Relaxed structures from a DFT study of these cases:
- HfCl4 adsorbed on bare Pt(111)
- the reaction HfCl4 → HfCl3* + Cl* on bare Pt(111)

They can include metastable forms and reference structures, such as a clean host or a free molecule. Learned potentials proposed many of the starting structures, and made any amorphous part.

A slab (Cl4HfPt64), relaxed in r2SCAN+rVV10 with the first 32 atoms held:
69
Lattice="11.1024 0 0 -5.5512 9.615 0 0 0 25" pbc="T T F"
Pt 0 1.602 6
Pt 2.776 1.602 6
Pt 5.551 1.602 6
Pt 8.327 1.602 6
Pt -1.388 4.006 6
Pt 1.388 4.006 6
Pt 4.163 4.006 6
Pt 6.939 4.006 6
Pt -2.776 6.41 6
Pt 0 6.41 6
Pt 2.776 6.41 6
Pt 5.551 6.41 6
Pt -4.163 8.814 6
Pt -1.388 8.814 6
Pt 1.388 8.814 6
Pt 4.163 8.814 6
Pt 1.388 0.801 8.266
Pt 4.163 0.801 8.266
Pt 6.939 0.801 8.266
Pt 9.715 0.801 8.266
Pt 0 3.205 8.266
Pt 2.776 3.205 8.266
Pt 5.551 3.205 8.266
Pt 8.327 3.205 8.266
Pt -1.388 5.609 8.266
Pt 1.388 5.609 8.266
Pt 4.163 5.609 8.266
Pt 6.939 5.609 8.266
Pt -2.776 8.012 8.266
Pt 0 8.012 8.266
Pt 2.776 8.012 8.266
Pt 5.551 8.012 8.266
Pt -0.008 0.014 10.491
Pt 2.763 0.018 10.495
Pt 5.548 0.012 10.496
Pt 8.326 0.011 10.492
Pt -1.385 2.434 10.523
Pt 1.383 2.431 10.504
Pt 4.155 2.417 10.498
Pt 6.937 2.417 10.501
Pt -2.759 4.814 10.537
Pt 2.761 4.828 10.535
Pt 5.545 4.821 10.497
Pt -4.17 7.226 10.485
Pt -1.378 7.223 10.507
Pt 4.135 7.213 10.529
Pt -0.01 4.833 10.591
Pt 1.384 7.205 10.569
Pt 0.013 1.598 12.775
Pt 2.77 1.621 12.798
Pt 5.538 1.641 12.791
Pt 8.309 1.616 12.774
Pt 4.181 4.012 12.78
Pt 6.91 4.032 12.782
Pt 5.566 6.443 12.777
Pt -2.821 6.465 12.767
Pt -4.176 8.844 12.792
Pt -1.421 8.888 12.768
Pt 1.38 8.896 12.776
Pt 4.166 8.863 12.783
Pt -1.424 4.017 12.896
Pt 1.42 3.97 12.858
Pt -0.045 6.51 12.895
Pt 2.802 6.451 12.894
Hf 0.886 4.861 15.16
Cl -1.379 3.787 15.309
Cl 2.959 6.272 15.308
Cl -0.323 6.976 15.383
Cl 1.667 3.509 16.887

A slab (Cl4HfPt64), relaxed in r2SCAN+rVV10 with the first 32 atoms held:
69
Lattice="11.1024 0 0 -5.5512 9.615 0 0 0 25" pbc="T T F"
Pt 0 1.602 6
Pt 2.776 1.602 6
Pt 5.551 1.602 6
Pt 8.327 1.602 6
Pt -1.388 4.006 6
Pt 1.388 4.006 6
Pt 4.163 4.006 6
Pt 6.939 4.006 6
Pt -2.776 6.41 6
Pt 0 6.41 6
Pt 2.776 6.41 6
Pt 5.551 6.41 6
Pt -4.163 8.814 6
Pt -1.388 8.814 6
Pt 1.388 8.814 6
Pt 4.163 8.814 6
Pt 1.388 0.801 8.266
Pt 4.163 0.801 8.266
Pt 6.939 0.801 8.266
Pt 9.715 0.801 8.266
Pt 0 3.205 8.266
Pt 2.776 3.205 8.266
Pt 5.551 3.205 8.266
Pt 8.327 3.205 8.266
Pt -1.388 5.609 8.266
Pt 1.388 5.609 8.266
Pt 4.163 5.609 8.266
Pt 6.939 5.609 8.266
Pt -2.776 8.012 8.266
Pt 0 8.012 8.266
Pt 2.776 8.012 8.266
Pt 5.551 8.012 8.266
Pt 5.556 0.006 10.498
Pt 8.342 0.014 10.538
Pt 1.381 2.411 10.496
Pt 4.168 2.412 10.488
Pt 6.96 2.399 10.527
Pt 9.709 2.393 10.549
Pt -2.776 4.812 10.495
Pt 0.002 4.812 10.498
Pt 2.782 4.82 10.502
Pt 5.555 4.817 10.491
Pt -4.167 7.231 10.526
Pt -1.384 7.217 10.502
Pt 1.396 7.219 10.5
Pt 4.163 7.233 10.511
Pt -2.794 9.614 10.537
Pt 0.008 0.007 10.571
Pt 2.802 1.644 12.771
Pt 5.53 1.619 12.774
Pt 0.031 1.662 12.847
Pt 1.403 4.039 12.78
Pt 4.166 4.022 12.789
Pt 6.931 4.04 12.777
Pt -1.373 4.056 12.778
Pt -2.758 6.404 12.772
Pt 0.015 6.426 12.789
Pt 2.781 6.419 12.8
Pt 5.533 6.395 12.777
Pt -1.359 8.824 12.779
Pt 1.378 8.803 12.78
Pt 8.306 1.629 12.886
Pt -4.129 8.813 12.892
Pt 4.148 8.786 12.885
Hf 10.285 0.174 15.195
Cl 8.139 1.498 15.278
Cl -4.152 8.592 15.283
Cl 0.352 2.196 15.693
Cl 3.971 8.482 16.964

A slab (Cl4HfPt64), relaxed in r2SCAN+rVV10 with the first 32 atoms held:
69
Lattice="11.1024 0 0 -5.5512 9.615 0 0 0 25" pbc="T T F"
Pt 0 1.602 6
Pt 2.776 1.602 6
Pt 5.551 1.602 6
Pt 8.327 1.602 6
Pt -1.388 4.006 6
Pt 1.388 4.006 6
Pt 4.163 4.006 6
Pt 6.939 4.006 6
Pt -2.776 6.41 6
Pt 0 6.41 6
Pt 2.776 6.41 6
Pt 5.551 6.41 6
Pt -4.163 8.814 6
Pt -1.388 8.814 6
Pt 1.388 8.814 6
Pt 4.163 8.814 6
Pt 1.388 0.801 8.266
Pt 4.163 0.801 8.266
Pt 6.939 0.801 8.266
Pt 9.715 0.801 8.266
Pt 0 3.205 8.266
Pt 2.776 3.205 8.266
Pt 5.551 3.205 8.266
Pt 8.327 3.205 8.266
Pt -1.388 5.609 8.266
Pt 1.388 5.609 8.266
Pt 4.163 5.609 8.266
Pt 6.939 5.609 8.266
Pt -2.776 8.012 8.266
Pt 0 8.012 8.266
Pt 2.776 8.012 8.266
Pt 5.551 8.012 8.266
Pt 0.002 0.003 10.492
Pt 2.778 0.004 10.507
Pt -1.384 2.418 10.529
Pt 1.392 2.416 10.509
Pt 4.159 2.406 10.5
Pt 6.935 2.402 10.502
Pt -2.76 4.804 10.531
Pt 2.764 4.82 10.54
Pt 5.548 4.809 10.498
Pt -4.162 7.213 10.491
Pt -1.378 7.211 10.504
Pt 1.395 7.197 10.539
Pt 4.147 7.202 10.526
Pt -0.001 9.611 10.5
Pt 2.776 9.613 10.497
Pt -0.007 4.803 10.558
Pt 0.024 1.582 12.778
Pt 2.774 1.605 12.798
Pt 5.539 1.597 12.789
Pt 8.311 1.582 12.77
Pt 4.173 3.983 12.782
Pt 6.913 4.004 12.771
Pt -2.784 6.441 12.778
Pt -0.017 6.434 12.849
Pt 5.58 6.414 12.773
Pt -4.156 8.819 12.791
Pt -1.389 8.813 12.795
Pt 1.37 8.836 12.782
Pt 4.179 8.837 12.772
Pt -1.412 3.994 12.883
Pt 1.399 3.983 12.871
Pt 2.797 6.424 12.88
Hf 0.714 5.181 15.22
Cl -1.479 3.911 15.261
Cl 2.908 6.442 15.262
Cl -0.307 6.94 16.379
Cl 1.639 3.577 16.64

A slab (Cl4HfPt64), relaxed in r2SCAN+rVV10 with the first 32 atoms held:
69
Lattice="11.1024 0 0 -5.5512 9.615 0 0 0 25" pbc="T T F"
Pt 0 1.602 6
Pt 2.776 1.602 6
Pt 5.551 1.602 6
Pt 8.327 1.602 6
Pt -1.388 4.006 6
Pt 1.388 4.006 6
Pt 4.163 4.006 6
Pt 6.939 4.006 6
Pt -2.776 6.41 6
Pt 0 6.41 6
Pt 2.776 6.41 6
Pt 5.551 6.41 6
Pt -4.163 8.814 6
Pt -1.388 8.814 6
Pt 1.388 8.814 6
Pt 4.163 8.814 6
Pt 1.388 0.801 8.266
Pt 4.163 0.801 8.266
Pt 6.939 0.801 8.266
Pt 9.715 0.801 8.266
Pt 0 3.205 8.266
Pt 2.776 3.205 8.266
Pt 5.551 3.205 8.266
Pt 8.327 3.205 8.266
Pt -1.388 5.609 8.266
Pt 1.388 5.609 8.266
Pt 4.163 5.609 8.266
Pt 6.939 5.609 8.266
Pt -2.776 8.012 8.266
Pt 0 8.012 8.266
Pt 2.776 8.012 8.266
Pt 5.551 8.012 8.266
Pt 0.001 0.001 10.508
Pt 2.775 0.017 10.532
Pt 5.553 0 10.506
Pt -1.385 2.405 10.499
Pt 1.39 2.402 10.522
Pt 4.151 2.399 10.534
Pt 6.94 2.406 10.501
Pt -2.773 4.807 10.508
Pt 0 4.81 10.522
Pt 2.773 4.806 10.515
Pt 5.552 4.807 10.5
Pt -4.157 7.214 10.495
Pt -1.373 7.201 10.532
Pt 1.378 7.202 10.534
Pt 4.164 7.211 10.5
Pt 2.778 9.614 10.501
Pt -0.026 1.592 12.789
Pt 5.577 1.608 12.781
Pt 8.328 1.602 12.793
Pt -1.408 3.987 12.789
Pt 1.399 4.012 12.817
Pt 4.196 4.034 12.79
Pt 6.942 4.004 12.793
Pt -2.8 6.406 12.786
Pt 2.817 6.423 12.791
Pt 5.56 6.413 12.793
Pt -4.178 8.793 12.786
Pt -1.384 8.814 12.778
Pt 1.406 8.831 12.781
Pt 4.165 8.815 12.794
Pt 2.779 1.595 12.873
Pt -0.004 6.415 12.872
Cl 2.635 1.786 15.268
Cl 0.09 6.193 15.268
Hf 1.347 3.981 15.352
Cl -0.403 2.97 16.499
Cl 3.07 4.975 16.553

A slab (Cl4HfPt64), relaxed in r2SCAN+rVV10 with the first 32 atoms held:
69
Lattice="11.1024 0 0 -5.5512 9.615 0 0 0 25" pbc="T T F"
Pt 0 1.602 6
Pt 2.776 1.602 6
Pt 5.551 1.602 6
Pt 8.327 1.602 6
Pt -1.388 4.006 6
Pt 1.388 4.006 6
Pt 4.163 4.006 6
Pt 6.939 4.006 6
Pt -2.776 6.41 6
Pt 0 6.41 6
Pt 2.776 6.41 6
Pt 5.551 6.41 6
Pt -4.163 8.814 6
Pt -1.388 8.814 6
Pt 1.388 8.814 6
Pt 4.163 8.814 6
Pt 1.388 0.801 8.266
Pt 4.163 0.801 8.266
Pt 6.939 0.801 8.266
Pt 9.715 0.801 8.266
Pt 0 3.205 8.266
Pt 2.776 3.205 8.266
Pt 5.551 3.205 8.266
Pt 8.327 3.205 8.266
Pt -1.388 5.609 8.266
Pt 1.388 5.609 8.266
Pt 4.163 5.609 8.266
Pt 6.939 5.609 8.266
Pt -2.776 8.012 8.266
Pt 0 8.012 8.266
Pt 2.776 8.012 8.266
Pt 5.551 8.012 8.266
Pt 1.39 2.405 10.496
Pt 4.171 2.394 10.509
Pt 6.931 2.394 10.509
Pt 9.712 2.405 10.496
Pt -2.772 4.818 10.51
Pt 0 4.813 10.507
Pt 2.771 4.818 10.51
Pt 5.551 4.807 10.502
Pt -4.152 7.208 10.51
Pt 4.152 7.208 10.51
Pt -2.771 9.611 10.507
Pt 2.771 9.611 10.507
Pt 5.551 9.611 10.496
Pt 5.551 0.016 10.555
Pt -1.402 7.202 10.555
Pt 1.402 7.202 10.556
Pt -0.001 1.601 12.786
Pt 2.756 1.598 12.777
Pt 8.345 1.599 12.777
Pt -1.377 3.99 12.778
Pt 1.375 3.99 12.778
Pt 4.146 3.995 12.777
Pt 6.955 3.996 12.778
Pt -0.001 6.404 12.808
Pt 5.55 6.426 12.78
Pt -4.172 8.829 12.778
Pt -1.392 8.814 12.807
Pt 1.391 8.814 12.807
Pt 4.17 8.829 12.778
Pt 5.551 1.607 12.898
Pt -2.782 6.405 12.898
Pt 2.78 6.405 12.898
Hf 5.552 4.807 15.044
Cl 5.55 2.289 15.249
Cl -3.371 6.066 15.251
Cl 3.371 6.063 15.251
Cl 5.554 4.806 17.4

A slab (Cl4HfPt64), relaxed in r2SCAN+rVV10 with the first 32 atoms held:
69
Lattice="11.1024 0 0 -5.5512 9.615 0 0 0 25" pbc="T T F"
Pt 0 1.602 6
Pt 2.776 1.602 6
Pt 5.551 1.602 6
Pt 8.327 1.602 6
Pt -1.388 4.006 6
Pt 1.388 4.006 6
Pt 4.163 4.006 6
Pt 6.939 4.006 6
Pt -2.776 6.41 6
Pt 0 6.41 6
Pt 2.776 6.41 6
Pt 5.551 6.41 6
Pt -4.163 8.814 6
Pt -1.388 8.814 6
Pt 1.388 8.814 6
Pt 4.163 8.814 6
Pt 1.388 0.801 8.266
Pt 4.163 0.801 8.266
Pt 6.939 0.801 8.266
Pt 9.715 0.801 8.266
Pt 0 3.205 8.266
Pt 2.776 3.205 8.266
Pt 5.551 3.205 8.266
Pt 8.327 3.205 8.266
Pt -1.388 5.609 8.266
Pt 1.388 5.609 8.266
Pt 4.163 5.609 8.266
Pt 6.939 5.609 8.266
Pt -2.776 8.012 8.266
Pt 0 8.012 8.266
Pt 2.776 8.012 8.266
Pt 5.551 8.012 8.266
Pt 2.776 -0.001 10.492
Pt 5.549 0.006 10.495
Pt -1.385 2.404 10.503
Pt 1.384 2.397 10.495
Pt 4.159 2.422 10.539
Pt 6.939 2.401 10.503
Pt -2.777 4.808 10.503
Pt 0 4.82 10.521
Pt 2.782 4.805 10.515
Pt 5.541 4.801 10.521
Pt -4.156 7.209 10.496
Pt -1.369 7.205 10.539
Pt 1.383 7.206 10.515
Pt 4.162 7.217 10.516
Pt 2.787 9.608 10.521
Pt 5.538 9.601 10.539
Pt 0.003 1.612 12.793
Pt 2.762 1.581 12.791
Pt 5.561 1.594 12.793
Pt 8.321 1.617 12.785
Pt -1.397 3.992 12.786
Pt 1.377 3.975 12.769
Pt 6.956 4.003 12.786
Pt -2.786 6.405 12.793
Pt 2.776 6.408 12.802
Pt 5.583 6.414 12.77
Pt -4.138 8.81 12.791
Pt -1.397 8.835 12.791
Pt 1.369 8.837 12.769
Pt 4.167 3.988 12.87
Pt -0.014 6.414 12.869
Pt 4.177 8.823 12.87
Cl 3.994 4.3 15.354
Cl 0.344 6.409 15.355
Hf 2.78 6.411 15.365
Cl 3.996 8.522 15.354
Cl 2.782 6.41 17.716
